Relaxed surfaces of CsPd3RhTe2 (Amm2)

Miller indices refer to the conventional cell with roughly a = 4.3 Å, b = 4.4 Å, c = 18.5 Å. A slab's termination, or an adsorbate's site, needn't be the most stable one. Unless it was free, the lattice is the bulk crystal's, which may come from another functional.

A (001) slab (4 Cs, 12 Pd, 4 Rh and 8 Te atoms), relaxed in RPBE with the first 22 atoms held:
28
Lattice="6.1955 0 0 0.2883 6.1888 0 0 0 35.8421" pbc="T T F"
Rh 1.621 1.547 12.149
Pd 4.719 1.547 12.105
Pd 1.765 4.642 12.105
Rh 4.863 4.642 12.149
Pd 0 0 13.917
Pd 3.242 3.094 13.917
Pd 3.098 0 14
Pd 0.144 3.094 14
Te 4.719 1.547 15.444
Te 1.765 4.642 15.444
Cs 1.621 1.547 17.921
Cs 4.863 4.642 17.921
Te 4.719 1.547 20.425
Te 1.765 4.642 20.425
Pd 3.098 0 21.836
Pd 0.144 3.094 21.836
Rh 0 0 21.88
Rh 3.242 3.094 21.88
Pd 1.621 1.547 23.648
Pd 4.863 4.642 23.648
Pd 4.719 1.547 23.731
Pd 1.765 4.642 23.731
Cs 0 0 8.665
Te 3.098 0 10.688
Te 0.144 3.094 10.688
Te 3.098 0 25.18
Te 0.144 3.094 25.18
Cs 3.242 3.094 27.21

A (001) slab with H added as an adsorbate (4 Cs, 1 H, 12 Pd, 4 Rh and 8 Te atoms), relaxed in RPBE with the first 25 atoms held:
29
Lattice="6.1955 0 0 0.2883 6.1888 0 0 0 35.8421" pbc="T T F"
Cs 3.242 3.094 7.382
Te 3.098 0 9.412
Te 0.144 3.094 9.412
Pd 1.621 1.547 10.944
Pd 4.719 1.547 10.861
Pd 1.765 4.642 10.861
Pd 4.863 4.642 10.944
Rh 0 0 12.712
Rh 3.242 3.094 12.712
Pd 3.098 0 12.756
Pd 0.144 3.094 12.756
Te 4.719 1.547 14.167
Te 1.765 4.642 14.167
Cs 1.621 1.547 16.671
Cs 4.863 4.642 16.671
Te 4.719 1.547 19.148
Te 1.765 4.642 19.148
Pd 3.098 0 20.592
Pd 0.144 3.094 20.592
Pd 0 0 20.675
Pd 3.242 3.094 20.675
Rh 1.621 1.547 22.443
Rh 4.863 4.642 22.443
Pd 4.719 1.547 22.487
Pd 1.765 4.642 22.487
H 3.661 3.494 22.554
Te 3.09 0.024 23.933
Te 0.167 3.085 23.933
Cs 6.474 6.179 25.957

A (001) slab with H added as an adsorbate (4 Cs, 1 H, 12 Pd, 4 Rh and 8 Te atoms), relaxed in RPBE with the first 25 atoms held:
29
Lattice="6.1955 0 0 0.2883 6.1888 0 0 0 35.8421" pbc="T T F"
Cs 0 0 7.415
Te 3.098 0 9.438
Te 0.144 3.094 9.438
Rh 1.621 1.547 10.899
Pd 4.719 1.547 10.855
Pd 1.765 4.642 10.855
Rh 4.863 4.642 10.899
Pd 0 0 12.667
Pd 3.242 3.094 12.667
Pd 3.098 0 12.75
Pd 0.144 3.094 12.75
Te 4.719 1.547 14.194
Te 1.765 4.642 14.194
Cs 1.621 1.547 16.671
Cs 4.863 4.642 16.671
Te 4.719 1.547 19.175
Te 1.765 4.642 19.175
Rh 0 0 20.63
Pd 3.098 0 20.586
Pd 0.144 3.094 20.586
Rh 3.242 3.094 20.63
Pd 1.621 1.547 22.398
Pd 4.863 4.642 22.398
Pd 4.719 1.547 22.481
Pd 1.765 4.642 22.481
H 0.499 0.138 22.293
Te 6.325 3.106 23.964
Te 3.427 6.186 23.971
Cs 3.225 3.091 25.994

A (001) slab with H added as an adsorbate (4 Cs, 1 H, 12 Pd, 4 Rh and 8 Te atoms), relaxed in RPBE with the first 25 atoms held:
29
Lattice="6.1955 0 0 0.2883 6.1888 0 0 0 35.8421" pbc="T T F"
Cs 3.242 3.094 7.382
Te 3.098 0 9.412
Te 0.144 3.094 9.412
Pd 1.621 1.547 10.944
Pd 4.719 1.547 10.861
Pd 1.765 4.642 10.861
Pd 4.863 4.642 10.944
Rh 0 0 12.712
Rh 3.242 3.094 12.712
Pd 3.098 0 12.756
Pd 0.144 3.094 12.756
Te 4.719 1.547 14.167
Te 1.765 4.642 14.167
Cs 1.621 1.547 16.671
Cs 4.863 4.642 16.671
Te 4.719 1.547 19.148
Te 1.765 4.642 19.148
Pd 3.098 0 20.592
Pd 0.144 3.094 20.592
Pd 0 0 20.675
Pd 3.242 3.094 20.675
Rh 1.621 1.547 22.443
Rh 4.863 4.642 22.443
Pd 4.719 1.547 22.487
Pd 1.765 4.642 22.487
H 3.075 3.269 22.468
Te 3.104 0.012 23.928
Te 6.328 3.089 23.928
Cs 0.293 6.184 25.965

A (001) slab with H added as an adsorbate (4 Cs, 1 H, 12 Pd, 4 Rh and 8 Te atoms), relaxed in RPBE with the first 25 atoms held:
29
Lattice="6.1955 0 0 0.2883 6.1888 0 0 0 35.8421" pbc="T T F"
Cs 3.242 3.094 7.382
Te 3.098 0 9.412
Te 0.144 3.094 9.412
Pd 1.621 1.547 10.944
Pd 4.719 1.547 10.861
Pd 1.765 4.642 10.861
Pd 4.863 4.642 10.944
Rh 0 0 12.712
Rh 3.242 3.094 12.712
Pd 3.098 0 12.756
Pd 0.144 3.094 12.756
Te 4.719 1.547 14.167
Te 1.765 4.642 14.167
Cs 1.621 1.547 16.671
Cs 4.863 4.642 16.671
Te 4.719 1.547 19.148
Te 1.765 4.642 19.148
Pd 3.098 0 20.592
Pd 0.144 3.094 20.592
Pd 0 0 20.675
Pd 3.242 3.094 20.675
Rh 1.621 1.547 22.443
Rh 4.863 4.642 22.443
Pd 4.719 1.547 22.487
Pd 1.765 4.642 22.487
H 3.242 3.094 22.469
Te 3.098 0 23.927
Te 0.144 3.094 23.927
Cs 0 0 25.966
